Relaxed structures from a DFT study of interstitial Na at the inversion domain boundary of the type IDB* on (10-10) in AlN (P63mc)

They can include metastable forms and reference structures, such as a clean host or a free molecule. Learned potentials proposed many of the starting structures, and made any amorphous part.

A guest at one site (Al168N168Na, charge +1), relaxed in r2SCAN:
337
Lattice="9.3213 0 0 0 9.9579 0 0 0 37.7299" pbc="T T T"
N 3.114 3.003 0.872
N 6.215 3.044 0.861
N 9.315 3.003 0.872
Al 3.114 4.908 0.875
Al 6.215 4.936 0.866
Al 9.315 4.908 0.875
N 3.134 8.008 0.882
N 6.215 8.005 0.871
N 9.295 8.008 0.882
Al 6.215 9.902 0.88
Al 3.252 0.053 0.964
Al 9.177 0.053 0.964
N 1.554 0.527 1.757
N 4.733 0.584 1.831
N 7.696 0.584 1.831
Al 1.554 2.44 1.781
Al 4.686 2.483 1.796
Al 7.744 2.483 1.796
N 1.554 5.485 1.772
N 4.661 5.508 1.772
N 7.769 5.508 1.772
Al 1.554 7.356 1.842
Al 4.672 7.403 1.787
Al 7.757 7.403 1.788
N 1.554 3.022 3.567
N 4.664 3.042 3.58
N 7.765 3.042 3.58
Al 1.554 4.918 3.591
Al 4.663 4.939 3.587
Al 7.766 4.939 3.587
N 1.554 8.005 3.584
N 4.664 8.013 3.57
N 7.765 8.013 3.57
Al 1.554 9.908 3.584
Al 4.678 9.912 3.62
Al 7.751 9.912 3.62
N 0 0.542 4.464
N 3.108 0.542 4.464
N 6.215 0.551 4.501
Al 3.109 2.441 4.475
Al 6.215 2.449 4.488
Al 9.32 2.441 4.475
N 0.002 5.523 4.465
N 3.106 5.523 4.465
N 6.215 5.529 4.469
Al 3.113 7.419 4.482
Al 6.215 7.421 4.48
Al 9.316 7.419 4.482
N 0.001 3.045 6.256
N 3.107 3.045 6.256
N 6.215 3.05 6.266
Al 0 4.934 6.28
Al 3.108 4.934 6.28
Al 6.215 4.938 6.283
N -0.001 8.026 6.26
N 3.109 8.026 6.26
N 6.215 8.025 6.262
Al 0.001 9.915 6.284
Al 3.107 9.915 6.284
Al 6.215 9.914 6.302
N 1.554 0.542 7.131
N 4.657 0.543 7.137
N 7.772 0.543 7.137
Al 1.554 2.462 7.137
Al 4.66 2.463 7.14
Al 7.769 2.463 7.14
N 1.554 5.521 7.129
N 4.66 5.522 7.131
N 7.769 5.522 7.131
Al 1.554 7.44 7.137
Al 4.661 7.44 7.14
Al 7.768 7.44 7.14
Al 1.554 0.641 9.022
Al 4.659 0.642 9.026
Al 7.77 0.642 9.026
N 1.554 2.561 9.005
N 4.66 2.562 9.008
N 7.769 2.562 9.008
Al 1.554 5.619 9.02
Al 4.661 5.619 9.022
Al 7.769 5.619 9.022
N 1.554 7.54 9.005
N 4.661 7.54 9.007
N 7.768 7.54 9.007
N 0.002 0.054 9.879
N 3.106 0.054 9.879
N 6.215 0.054 9.878
Al 0.001 3.144 9.878
Al 3.107 3.144 9.878
Al 6.215 3.144 9.879
N 0.001 5.033 9.877
N 3.107 5.033 9.877
N 6.215 5.033 9.877
Al 0.001 8.122 9.878
Al 3.107 8.122 9.878
Al 6.215 8.123 9.878
Al 0.001 0.652 11.682
Al 3.107 0.652 11.682
Al 6.215 0.652 11.682
N 0.001 2.549 11.668
N 3.107 2.549 11.668
N 6.215 2.549 11.668
Al 0.001 5.631 11.681
Al 3.107 5.631 11.681
Al 6.215 5.631 11.681
N 0.001 7.528 11.668
N 3.107 7.528 11.668
N 6.215 7.528 11.668
N 1.554 0.058 12.563
N 4.661 0.058 12.562
N 7.768 0.058 12.562
Al 1.554 3.137 12.568
Al 4.661 3.137 12.568
Al 7.768 3.137 12.568
N 1.554 5.037 12.562
N 4.661 5.037 12.562
N 7.768 5.037 12.562
Al 1.554 8.116 12.568
Al 4.661 8.116 12.568
Al 7.768 8.116 12.568
Al 1.554 0.648 14.361
Al 4.661 0.648 14.361
Al 7.768 0.648 14.361
N 1.554 2.547 14.356
N 4.661 2.547 14.355
N 7.768 2.547 14.355
Al 1.554 5.627 14.361
Al 4.661 5.627 14.36
Al 7.768 5.627 14.36
N 1.554 7.525 14.355
N 4.661 7.526 14.355
N 7.768 7.526 14.355
N 0 0.057 15.249
N 3.108 0.057 15.249
N 6.215 0.057 15.249
N 0 5.036 15.249
N 3.108 5.036 15.249
N 6.215 5.036 15.249
Al 0 3.136 15.253
Al 3.108 3.136 15.253
Al 6.215 3.136 15.253
Al 0 8.115 15.253
Al 3.107 8.115 15.253
Al 6.215 8.115 15.253
Al 0 0.646 17.044
Al 3.107 0.646 17.044
Al 6.215 0.646 17.044
N 0 2.546 17.043
N 3.107 2.546 17.043
N 6.215 2.546 17.042
Al 0 5.625 17.044
Al 3.107 5.625 17.044
Al 6.215 5.625 17.044
N 0 7.524 17.042
N 3.107 7.524 17.042
N 6.215 7.525 17.042
N 1.554 0.056 17.936
N 4.661 0.056 17.936
N 7.768 0.056 17.936
Al 1.554 3.136 17.938
Al 4.661 3.136 17.938
Al 7.768 3.136 17.938
N 1.554 5.035 17.936
N 4.661 5.035 17.936
N 7.768 5.035 17.936
Al 1.554 8.115 17.938
Al 4.661 8.115 17.938
Al 7.768 8.115 17.938
Al 1.554 0.646 19.728
Al 4.661 0.646 19.728
Al 7.768 0.646 19.728
N 1.554 2.546 19.73
N 4.661 2.546 19.73
N 7.768 2.546 19.73
Al 1.554 5.625 19.728
Al 4.661 5.625 19.728
Al 7.768 5.625 19.728
N 1.554 7.525 19.729
N 4.661 7.525 19.73
N 7.768 7.525 19.73
N 0 0.057 20.623
N 3.107 0.057 20.623
N 6.215 0.057 20.623
Al 0 3.137 20.621
Al 3.107 3.137 20.621
Al 6.215 3.137 20.621
N 0 5.036 20.624
N 3.107 5.036 20.624
N 6.215 5.036 20.624
Al 0 8.116 20.621
Al 3.107 8.116 20.621
Al 6.215 8.116 20.621
Al 0 0.647 22.413
Al 3.107 0.647 22.413
Al 6.214 0.647 22.413
N 0 2.547 22.417
N 3.107 2.547 22.417
N 6.214 2.547 22.417
Al 0 5.626 22.414
Al 3.107 5.626 22.414
Al 6.215 5.626 22.414
N 0 7.526 22.417
N 3.107 7.526 22.417
N 6.214 7.526 22.417
N 1.554 0.059 23.31
N 4.661 0.059 23.31
N 7.768 0.059 23.31
Al 1.554 3.141 23.301
Al 4.661 3.141 23.301
Al 7.768 3.141 23.301
N 1.554 5.038 23.311
N 4.661 5.038 23.311
N 7.768 5.038 23.311
Al 1.554 8.12 23.301
Al 4.661 8.12 23.3
Al 7.768 8.12 23.3
Al 1.554 0.653 25.103
Al 4.661 0.653 25.102
Al 7.768 0.653 25.102
N 1.554 2.543 25.102
N 4.661 2.543 25.101
N 7.768 2.543 25.101
Al 1.554 5.632 25.104
Al 4.661 5.632 25.104
Al 7.768 5.632 25.104
N 1.554 7.521 25.101
N 4.66 7.521 25.1
N 7.768 7.521 25.1
N 0 0.07 25.971
N 3.108 0.07 25.971
N 6.214 0.07 25.968
Al 0 3.13 25.96
Al 3.107 3.13 25.96
Al 6.214 3.13 25.959
N 0 5.05 25.973
N 3.107 5.05 25.973
N 6.214 5.051 25.972
Al 0 8.108 25.959
Al 3.107 8.108 25.959
Al 6.214 8.107 25.958
N 0 3.032 27.848
N 3.108 3.032 27.848
N 6.214 3.033 27.845
Al 0 4.952 27.844
Al 3.108 4.952 27.844
Al 6.214 4.952 27.843
N 0 8.011 27.847
N 3.107 8.011 27.847
N 6.214 8.011 27.845
Al 0 9.931 27.84
Al 3.108 9.931 27.841
Al 6.214 9.93 27.837
N 1.554 0.558 28.714
N 4.664 0.558 28.714
N 7.765 0.558 28.714
Al 1.554 2.447 28.698
Al 4.662 2.448 28.697
Al 7.767 2.448 28.697
N 1.554 5.537 28.721
N 4.661 5.536 28.72
N 7.768 5.536 28.72
Al 1.554 7.426 28.698
Al 4.662 7.425 28.697
Al 7.767 7.425 28.697
N 1.554 3.037 30.511
N 4.664 3.038 30.508
N 7.765 3.038 30.508
Al 1.554 4.934 30.505
Al 4.663 4.934 30.504
Al 7.766 4.934 30.504
N 1.554 8.017 30.51
N 4.663 8.015 30.508
N 7.766 8.015 30.508
Al 1.554 9.914 30.495
Al 4.667 9.912 30.494
Al 7.762 9.912 30.494
N 3.115 0.548 31.386
N 6.215 0.545 31.408
N 9.314 0.548 31.386
Al 3.112 2.449 31.385
Al 6.215 2.447 31.394
Al 9.317 2.449 31.385
N -0.001 5.526 31.406
N 3.108 5.526 31.406
N 6.215 5.524 31.41
Al 3.109 7.424 31.386
Al 6.215 7.424 31.39
Al 9.32 7.424 31.386
N 3.119 3.038 33.193
N 6.215 3.027 33.204
N 9.31 3.038 33.193
Al 3.115 4.933 33.187
Al 6.215 4.927 33.192
Al 9.314 4.933 33.187
N 3.109 8.009 33.197
N 6.215 8.011 33.197
N 9.32 8.009 33.197
Al 3.128 9.906 33.153
Al 6.215 9.909 33.191
Al 9.301 9.906 33.153
N 1.554 0.58 33.995
N 4.656 0.534 34.104
N 7.773 0.534 34.104
Al 4.662 2.437 34.089
Al 7.767 2.437 34.089
Al 1.554 2.479 34.053
N 1.554 5.505 34.101
N 4.663 5.516 34.105
N 7.766 5.516 34.105
Al 1.554 7.403 34.071
Al 4.667 7.416 34.081
Al 7.762 7.415 34.081
Al 1.554 0.051 35.712
N 1.554 2.999 35.886
N 4.664 3.013 35.898
N 7.765 3.013 35.898
Al 1.554 4.904 35.884
Al 4.672 4.908 35.886
Al 7.757 4.908 35.886
N 1.554 8.005 35.865
N 4.675 7.999 35.888
N 7.755 7.999 35.888
Al 4.663 9.901 35.892
Al 7.766 9.901 35.892
N 0.012 0.524 36.808
N 3.096 0.525 36.808
N 6.215 0.528 36.815
Al 3.113 2.436 36.794
Al 6.215 2.434 36.801
Al 9.316 2.436 36.794
N 3.11 5.48 36.799
N 6.215 5.513 36.799
N 9.319 5.48 36.799
Al 3.165 7.351 36.761
Al 6.215 7.412 36.798
Al 9.264 7.351 36.761
Na 1.554 9.036 37.691

A guest at one site (Al168N168Na, charge +1), relaxed in r2SCAN:
337
Lattice="9.3213 0 0 0 9.9579 0 0 0 37.7299" pbc="T T T"
Na 1.554 1.531 0.413
N 3.121 3.105 0.837
N 9.308 3.105 0.837
Al 3.185 5.057 0.818
Al 9.244 5.057 0.818
N 3.18 7.847 0.826
N 9.249 7.847 0.826
N 6.214 3.001 0.855
Al 6.214 4.898 0.863
N 6.214 8.014 0.864
Al 3.215 9.724 0.867
Al 9.214 9.724 0.867
Al 6.214 9.913 0.867
N 1.554 9.865 1.748
N 4.658 0.526 1.766
N 7.771 0.526 1.766
Al 4.642 2.436 1.765
Al 7.787 2.436 1.765
N 1.554 5.324 1.789
N 4.701 5.503 1.789
N 7.728 5.503 1.789
Al 4.708 7.379 1.794
Al 7.72 7.379 1.793
Al 1.554 7.775 1.786
Al 1.554 3.388 1.858
N 4.655 3.017 3.556
N 7.773 3.017 3.556
N 1.554 3.122 3.647
Al 4.672 4.916 3.59
Al 7.757 4.916 3.59
N 4.665 8.011 3.565
N 7.764 8.011 3.565
Al 1.554 9.845 3.604
Al 4.661 9.912 3.58
Al 7.768 9.912 3.58
Al 1.554 5.082 3.71
N 1.554 7.908 3.653
N 0.011 0.539 4.457
N 3.097 0.539 4.457
N 6.214 0.54 4.463
Al 0.004 2.44 4.473
Al 3.104 2.44 4.473
Al 6.214 2.434 4.465
N 3.154 5.534 4.508
N 6.214 5.517 4.475
N 9.275 5.534 4.508
Al 3.14 7.415 4.509
Al 6.214 7.416 4.481
Al 9.289 7.415 4.509
N 6.214 3.042 6.249
N 3.112 3.037 6.262
N 9.317 3.037 6.262
Al 3.121 4.924 6.309
Al 6.214 4.932 6.289
Al 9.308 4.924 6.309
N 3.116 8.03 6.279
N 6.214 8.021 6.262
N 9.313 8.03 6.279
Al -0.001 9.917 6.284
Al 3.108 9.917 6.284
Al 6.214 9.911 6.279
N 1.554 0.541 7.132
N 4.664 0.541 7.13
N 7.765 0.541 7.13
Al 1.554 2.459 7.138
Al 4.666 2.457 7.138
Al 7.763 2.457 7.138
N 1.554 5.518 7.133
N 4.668 5.518 7.15
N 7.761 5.518 7.15
Al 1.554 7.442 7.143
Al 4.666 7.439 7.153
Al 7.763 7.439 7.153
Al 1.554 0.639 9.023
Al 4.662 0.639 9.023
Al 7.767 0.639 9.023
N 1.554 2.56 9.007
N 4.662 2.559 9.007
N 7.767 2.559 9.007
Al 1.554 5.618 9.027
Al 4.664 5.618 9.036
Al 7.765 5.618 9.036
N 1.554 7.537 9.011
N 4.663 7.538 9.018
N 7.766 7.538 9.018
N 0 0.053 9.879
N 3.107 0.053 9.879
N 6.214 0.053 9.881
Al 0 3.141 9.879
Al 3.108 3.141 9.879
Al 6.214 3.14 9.882
N 0.001 5.03 9.883
N 3.107 5.03 9.883
N 6.214 5.029 9.89
Al 0.001 8.121 9.883
Al 3.107 8.121 9.883
Al 6.214 8.123 9.889
Al 0 0.651 11.683
Al 3.107 0.651 11.683
Al 6.214 0.651 11.685
N 0 2.548 11.67
N 3.108 2.548 11.67
N 6.214 2.547 11.672
Al 0.001 5.63 11.686
Al 3.107 5.63 11.686
Al 6.214 5.63 11.69
N 0.001 7.527 11.673
N 3.107 7.527 11.673
N 6.214 7.527 11.677
N 1.554 0.058 12.565
N 4.66 0.057 12.565
N 7.768 0.057 12.565
Al 1.554 3.136 12.57
Al 4.661 3.136 12.571
Al 7.768 3.136 12.571
N 1.554 5.036 12.567
N 4.66 5.036 12.568
N 7.769 5.036 12.568
Al 1.554 8.115 12.572
Al 4.66 8.115 12.573
Al 7.769 8.115 12.573
Al 1.554 0.647 14.364
Al 4.661 0.647 14.364
Al 7.768 0.647 14.364
N 1.554 2.546 14.358
N 4.661 2.546 14.359
N 7.768 2.546 14.359
Al 1.554 5.626 14.365
Al 4.66 5.626 14.366
Al 7.768 5.626 14.366
N 1.554 7.525 14.36
N 4.66 7.525 14.36
N 7.768 7.525 14.36
N 0 0.057 15.253
N 3.107 0.057 15.253
N 6.214 0.057 15.252
Al 0 3.136 15.257
Al 3.107 3.136 15.257
Al 6.214 3.136 15.257
N 0.001 5.035 15.254
N 3.107 5.035 15.254
N 6.214 5.035 15.253
Al 0 8.115 15.258
Al 3.107 8.115 15.258
Al 6.214 8.115 15.257
Al 0 0.647 17.047
Al 3.107 0.647 17.047
Al 6.214 0.647 17.047
N 0 2.546 17.046
N 3.107 2.546 17.046
N 6.214 2.546 17.046
Al 0 5.626 17.048
Al 3.107 5.626 17.048
Al 6.214 5.626 17.048
N 0 7.525 17.047
N 3.107 7.525 17.047
N 6.214 7.525 17.046
N 1.554 0.057 17.94
N 4.661 0.057 17.94
N 7.768 0.057 17.94
Al 1.554 3.137 17.941
Al 4.661 3.137 17.941
Al 7.768 3.137 17.941
N 1.554 5.036 17.94
N 4.661 5.036 17.94
N 7.768 5.036 17.94
Al 1.554 8.116 17.941
Al 4.661 8.116 17.941
Al 7.768 8.116 17.941
Al 1.554 0.648 19.732
Al 4.661 0.648 19.732
Al 7.768 0.648 19.732
N 1.554 2.547 19.733
N 4.661 2.547 19.733
N 7.768 2.547 19.733
Al 1.554 5.627 19.732
Al 4.661 5.627 19.732
Al 7.768 5.627 19.732
N 1.554 7.526 19.733
N 4.661 7.526 19.733
N 7.768 7.526 19.733
N 0 0.058 20.627
N 3.107 0.058 20.627
N 6.214 0.058 20.627
Al 0 3.138 20.624
Al 3.107 3.138 20.624
Al 6.214 3.138 20.624
N 0 5.037 20.627
N 3.107 5.037 20.627
N 6.214 5.037 20.627
Al 0 8.117 20.624
Al 3.107 8.118 20.624
Al 6.214 8.117 20.624
Al 0 0.649 22.417
Al 3.107 0.649 22.417
Al 6.214 0.649 22.417
N 0 2.549 22.419
N 3.107 2.549 22.42
N 6.214 2.549 22.42
Al 0 5.628 22.417
Al 3.107 5.628 22.417
Al 6.214 5.628 22.417
N 0 7.528 22.42
N 3.107 7.528 22.42
N 6.214 7.528 22.42
N 1.554 0.061 23.314
N 4.661 0.061 23.314
N 7.768 0.061 23.314
Al 1.554 3.144 23.303
Al 4.661 3.144 23.303
Al 7.768 3.144 23.303
N 1.554 5.04 23.313
N 4.661 5.04 23.313
N 7.768 5.04 23.313
Al 1.554 8.123 23.303
Al 4.661 8.123 23.304
Al 7.768 8.123 23.304
Al 1.554 0.657 25.106
Al 4.661 0.657 25.106
Al 7.768 0.657 25.106
N 1.554 2.545 25.103
N 4.661 2.546 25.104
N 7.768 2.546 25.104
Al 1.554 5.636 25.105
Al 4.661 5.636 25.106
Al 7.768 5.636 25.106
N 1.554 7.525 25.104
N 4.661 7.525 25.104
N 7.768 7.525 25.104
N 0 0.074 25.975
N 3.107 0.074 25.975
N 6.214 0.074 25.975
Al 0.001 3.133 25.961
Al 3.107 3.133 25.961
Al 6.214 3.133 25.961
N 0 5.053 25.973
N 3.107 5.053 25.973
N 6.214 5.053 25.973
Al 0 8.112 25.962
Al 3.107 8.112 25.962
Al 6.214 8.112 25.962
N 0.001 3.036 27.848
N 3.106 3.036 27.848
N 6.214 3.036 27.849
Al 0.001 4.955 27.843
Al 3.106 4.955 27.843
Al 6.214 4.956 27.843
N 0.001 8.015 27.849
N 3.107 8.015 27.849
N 6.214 8.015 27.849
Al 0.001 9.934 27.845
Al 3.107 9.934 27.845
Al 6.214 9.934 27.846
N 1.554 0.562 28.723
N 4.66 0.562 28.721
N 7.768 0.562 28.721
Al 1.554 2.451 28.7
Al 4.659 2.451 28.697
Al 7.769 2.451 28.697
N 1.554 5.541 28.72
N 4.66 5.541 28.717
N 7.769 5.541 28.717
Al 1.554 7.43 28.7
Al 4.66 7.43 28.699
Al 7.769 7.43 28.699
N 1.554 3.041 30.512
N 4.658 3.042 30.507
N 7.771 3.042 30.507
Al 1.554 4.938 30.502
Al 4.659 4.939 30.498
Al 7.769 4.939 30.498
N 1.554 8.02 30.512
N 4.659 8.021 30.509
N 7.77 8.021 30.509
Al 1.554 9.917 30.506
Al 4.66 9.917 30.504
Al 7.769 9.917 30.504
N 0 0.551 31.409
N 3.107 0.551 31.409
N 6.214 0.551 31.405
Al 0.001 2.451 31.391
Al 3.106 2.451 31.391
Al 6.214 2.45 31.377
N 0 5.529 31.403
N 3.107 5.529 31.403
N 6.214 5.533 31.393
Al 0 7.43 31.391
Al 3.107 7.43 31.391
Al 6.214 7.433 31.385
N 0.001 3.036 33.203
N 3.106 3.036 33.203
N 6.214 3.04 33.176
Al 3.109 4.937 33.182
Al 6.214 4.939 33.167
Al 9.32 4.937 33.182
N 0.001 8.015 33.2
N 3.106 8.015 33.2
N 6.214 8.021 33.19
Al -0.001 9.913 33.188
Al 3.108 9.913 33.188
Al 6.214 9.916 33.186
N 1.554 0.541 34.103
N 4.66 0.548 34.1
N 7.769 0.548 34.1
Al 1.554 2.438 34.084
Al 4.672 2.444 34.058
Al 7.757 2.444 34.058
N 1.554 5.519 34.091
N 4.668 5.531 34.079
N 7.761 5.531 34.079
Al 1.554 7.42 34.078
Al 4.667 7.43 34.073
Al 7.762 7.43 34.073
N 1.554 3.007 35.911
N 4.706 3.052 35.853
N 7.722 3.052 35.853
Al 1.554 4.917 35.865
Al 4.688 4.949 35.854
Al 7.741 4.949 35.854
N 1.554 8.005 35.894
N 4.667 8.012 35.881
N 7.762 8.012 35.881
Al 1.554 9.895 35.873
Al 4.664 9.909 35.883
Al 7.765 9.909 35.883
Al 3.197 2.515 36.728
Al 9.231 2.515 36.728
N 3.117 5.504 36.741
N 9.312 5.504 36.741
Al 3.121 7.388 36.742
Al 9.308 7.388 36.742
N 6.214 0.536 36.795
N 3.116 0.551 36.828
N 9.313 0.551 36.828
Al 6.214 2.431 36.786
N 6.214 5.525 36.802
Al 6.214 7.429 36.795

A guest at one site (Al168N168Na, charge +1), relaxed in r2SCAN:
337
Lattice="9.3213 0 0 0 9.9579 0 0 0 37.7299" pbc="T T T"
N 3.106 3.044 0.848
N 6.216 3.042 0.847
N 9.318 3.042 0.847
Al 3.106 4.943 0.83
Al 6.221 4.941 0.831
Al 9.313 4.941 0.83
N 6.217 8.023 0.848
N 9.316 8.023 0.848
Al 3.106 9.921 0.84
Al 6.216 9.921 0.839
Al 9.318 9.921 0.839
N 3.106 8.021 0.851
N 1.551 0.553 1.745
N 4.661 0.553 1.745
Al 1.55 2.45 1.724
Al 4.662 2.45 1.724
Al 7.767 2.451 1.732
N 1.545 5.533 1.726
N 4.668 5.533 1.726
Al 1.548 7.433 1.725
Al 4.665 7.433 1.725
Al 7.767 7.43 1.737
N 7.767 0.551 1.752
N 7.767 5.53 1.754
N 1.549 3.039 3.531
N 4.664 3.039 3.531
N 7.767 3.041 3.538
Al 1.531 4.938 3.494
Al 4.681 4.938 3.494
Al 7.767 4.941 3.541
N 1.54 8.026 3.531
N 4.672 8.026 3.531
N 7.767 8.013 3.546
Al 1.544 9.922 3.527
Al 4.669 9.922 3.527
Al 7.767 9.915 3.535
N 3.106 5.567 4.331
N 3.106 0.537 4.437
N 6.215 0.547 4.448
N 9.319 0.547 4.448
Al 3.106 2.433 4.391
Al 6.219 2.445 4.414
Al 9.315 2.445 4.414
Al 6.214 7.42 4.426
Al 9.32 7.42 4.426
Al 3.106 7.463 4.383
N 0.007 5.521 4.451
N 6.205 5.521 4.451
Al 3.106 5.041 6.054
N 3.106 3.044 6.184
N 6.218 3.037 6.226
N 9.316 3.037 6.226
N 3.106 8.001 6.214
N 6.215 8.008 6.235
N 9.318 8.008 6.235
Al 3.106 9.887 6.224
Al 6.227 9.892 6.236
Al 9.306 9.892 6.236
Al 0.008 4.933 6.254
Al 6.204 4.934 6.254
Al 1.515 2.369 7.039
Al 4.697 2.368 7.039
N 1.552 0.494 7.117
N 4.66 0.494 7.117
N 7.767 0.536 7.119
Al 7.767 2.457 7.102
N 1.588 5.519 7.131
N 4.624 5.519 7.131
N 7.767 5.506 7.126
Al 1.554 7.449 7.104
Al 4.658 7.449 7.104
Al 7.767 7.428 7.109
Na 3.107 4.04 8.056
Al 1.554 0.631 9.008
Al 4.658 0.631 9.008
Al 7.767 0.651 9.003
N 1.588 2.56 8.98
N 4.624 2.56 8.981
N 7.767 2.574 8.985
Al 7.767 5.622 9.009
N 7.767 7.544 8.992
N 1.552 7.586 8.995
N 4.66 7.586 8.995
Al 1.515 5.711 9.073
Al 4.697 5.711 9.073
N 3.106 0.079 9.898
N 6.215 0.072 9.876
N 9.318 0.072 9.876
Al 0.008 3.146 9.858
Al 6.204 3.146 9.858
N 3.106 5.036 9.928
N 6.218 5.042 9.886
N 9.316 5.042 9.886
Al 3.106 8.15 9.888
Al 6.227 8.145 9.876
Al 9.306 8.145 9.876
Al 3.106 3.039 10.057
Al 3.106 0.617 11.728
Al 6.214 0.659 11.686
Al 9.32 0.659 11.686
N 0.007 2.559 11.66
N 6.205 2.559 11.66
Al 3.106 5.647 11.72
Al 6.219 5.635 11.697
Al 9.315 5.635 11.697
N 3.106 7.543 11.675
N 6.215 7.533 11.664
N 9.319 7.533 11.664
N 3.106 2.512 11.781
N 1.54 0.054 12.58
N 4.672 0.054 12.58
N 7.767 0.066 12.566
Al 1.532 3.142 12.618
Al 4.681 3.142 12.618
Al 7.767 3.139 12.571
N 1.549 5.041 12.581
N 4.664 5.041 12.581
N 7.767 5.039 12.574
Al 1.544 8.116 12.585
Al 4.669 8.116 12.585
Al 7.767 8.122 12.577
Al 1.548 0.647 14.386
Al 4.665 0.647 14.386
Al 7.767 0.649 14.375
N 1.545 2.546 14.386
N 4.668 2.546 14.386
N 7.767 2.55 14.358
Al 1.55 5.63 14.388
Al 4.662 5.63 14.388
Al 7.767 5.629 14.38
N 1.551 7.526 14.366
N 4.661 7.526 14.366
N 7.767 7.528 14.359
N 3.106 0.058 15.261
N 6.218 0.057 15.264
N 9.316 0.057 15.264
Al 3.106 3.136 15.281
Al 6.221 3.138 15.281
Al 9.313 3.138 15.281
N 3.106 5.036 15.264
N 6.216 5.037 15.265
N 9.318 5.037 15.265
Al 3.106 8.116 15.272
Al 6.216 8.116 15.273
Al 9.318 8.116 15.272
Al 3.106 0.647 17.066
Al 6.215 0.647 17.067
Al 9.319 0.647 17.067
N 3.106 2.545 17.06
N 6.217 2.546 17.06
N 9.317 2.546 17.06
Al 3.106 5.626 17.067
Al 6.215 5.627 17.068
Al 9.319 5.627 17.068
N 3.106 7.525 17.054
N 6.214 7.525 17.054
N 9.32 7.525 17.054
N 1.552 0.056 17.949
N 4.66 0.056 17.949
N 1.552 5.035 17.95
N 4.66 5.035 17.95
N 7.767 0.056 17.952
Al 1.552 3.136 17.961
Al 4.661 3.136 17.961
Al 7.767 3.137 17.965
N 7.767 5.036 17.952
Al 1.553 8.115 17.958
Al 4.66 8.115 17.958
Al 7.767 8.115 17.96
N 1.553 2.545 19.744
N 4.66 2.545 19.744
N 7.767 2.545 19.747
N 1.553 7.525 19.742
N 4.66 7.525 19.742
N 7.767 7.525 19.743
Al 1.553 0.646 19.75
Al 4.66 0.646 19.75
Al 7.767 0.646 19.752
Al 1.553 5.625 19.751
Al 4.66 5.625 19.751
Al 7.767 5.626 19.752
N 0 0.056 20.637
N 3.107 0.056 20.636
N 6.213 0.056 20.637
Al 0 3.136 20.645
Al 3.107 3.136 20.643
Al 6.213 3.136 20.645
N 0 5.035 20.637
N 3.107 5.035 20.636
N 6.213 5.035 20.637
Al 0 8.115 20.643
Al 3.107 8.115 20.642
Al 6.213 8.115 20.643
Al 0 0.646 22.436
Al 3.107 0.646 22.435
Al 6.214 0.646 22.436
N 0 2.546 22.431
N 3.107 2.546 22.43
N 6.214 2.546 22.431
Al 0 5.625 22.436
Al 3.107 5.625 22.435
Al 6.214 5.625 22.436
N 0 7.525 22.43
N 3.107 7.525 22.429
N 6.214 7.525 22.43
N 1.553 0.057 23.323
N 4.66 0.057 23.323
N 7.767 0.057 23.323
Al 1.553 3.14 23.323
Al 4.66 3.14 23.323
Al 7.767 3.14 23.323
N 1.553 5.036 23.323
N 4.66 5.036 23.323
N 7.767 5.036 23.323
Al 1.553 8.119 23.322
Al 4.66 8.119 23.322
Al 7.767 8.119 23.322
Al 1.553 0.652 25.124
Al 4.66 0.652 25.124
Al 7.767 0.652 25.124
N 1.553 2.541 25.114
N 4.66 2.541 25.114
N 7.767 2.541 25.114
Al 1.553 5.631 25.124
Al 4.66 5.631 25.124
Al 7.767 5.631 25.124
N 1.553 7.52 25.113
N 4.66 7.52 25.113
N 7.767 7.52 25.113
N 0 0.069 25.983
N 3.107 0.069 25.983
N 6.214 0.069 25.983
Al 0 3.128 25.98
Al 3.107 3.128 25.98
Al 6.214 3.128 25.98
N 0 5.047 25.983
N 3.107 5.047 25.983
N 6.214 5.047 25.983
Al 0 8.107 25.98
Al 3.107 8.107 25.98
Al 6.214 8.107 25.98
N 0 3.032 27.858
N 3.107 3.032 27.858
N 6.214 3.032 27.858
Al 0 4.952 27.861
Al 3.107 4.952 27.861
Al 6.214 4.952 27.861
N 0 8.011 27.858
N 3.107 8.011 27.858
N 6.214 8.011 27.858
Al 0 9.931 27.862
Al 3.107 9.931 27.862
Al 6.214 9.931 27.862
N 1.553 0.56 28.728
N 4.66 0.56 28.728
N 7.767 0.56 28.728
Al 1.553 2.449 28.717
Al 4.66 2.449 28.717
Al 7.767 2.449 28.717
N 1.553 5.539 28.728
N 4.66 5.539 28.728
N 7.767 5.539 28.728
Al 1.553 7.428 28.717
Al 4.66 7.428 28.717
Al 7.767 7.428 28.717
N 1.553 3.043 30.518
N 4.66 3.043 30.518
N 7.767 3.043 30.518
Al 1.553 4.94 30.519
Al 4.66 4.94 30.519
Al 7.767 4.94 30.519
N 1.553 8.022 30.519
N 4.66 8.022 30.519
N 7.767 8.022 30.519
Al 1.553 9.919 30.52
Al 4.66 9.919 30.52
Al 7.767 9.919 30.52
N 0 0.554 31.412
N 3.107 0.554 31.412
N 6.214 0.554 31.412
Al 0 2.455 31.406
Al 3.107 2.455 31.406
Al 6.214 2.455 31.406
N 0 5.534 31.411
N 3.107 5.533 31.412
N 6.214 5.534 31.411
Al 0 7.434 31.406
Al 3.107 7.434 31.406
Al 6.214 7.434 31.406
N 0 3.044 33.204
N 3.106 3.044 33.205
N 6.213 3.044 33.204
Al 0 4.943 33.197
Al 3.106 4.943 33.198
Al 6.213 4.943 33.197
N 0 8.023 33.205
N 3.106 8.023 33.206
N 6.213 8.023 33.205
Al 0 9.922 33.199
Al 3.106 9.922 33.2
Al 6.213 9.922 33.199
N 1.553 0.555 34.1
N 4.66 0.555 34.1
N 7.767 0.555 34.098
Al 1.553 2.454 34.091
Al 4.66 2.454 34.091
Al 7.767 2.454 34.089
N 1.553 5.534 34.097
N 4.66 5.534 34.097
N 7.767 5.534 34.095
Al 1.553 7.433 34.091
Al 4.66 7.433 34.091
Al 7.767 7.433 34.09
N 1.552 3.044 35.892
N 4.66 3.044 35.892
N 7.767 3.044 35.889
Al 1.552 4.944 35.88
Al 4.661 4.944 35.88
Al 7.767 4.943 35.876
N 1.552 8.023 35.893
N 4.66 8.023 35.893
N 7.767 8.024 35.89
Al 1.552 9.922 35.884
Al 4.66 9.922 35.884
Al 7.767 9.922 35.882
N 3.106 0.554 36.788
N 6.214 0.554 36.787
N 9.32 0.554 36.787
Al 3.106 2.453 36.774
Al 6.215 2.453 36.774
Al 9.319 2.453 36.774
N 3.106 5.534 36.781
N 6.217 5.534 36.782
N 9.317 5.534 36.782
Al 3.106 7.433 36.775
Al 6.215 7.433 36.775
Al 9.319 7.433 36.775
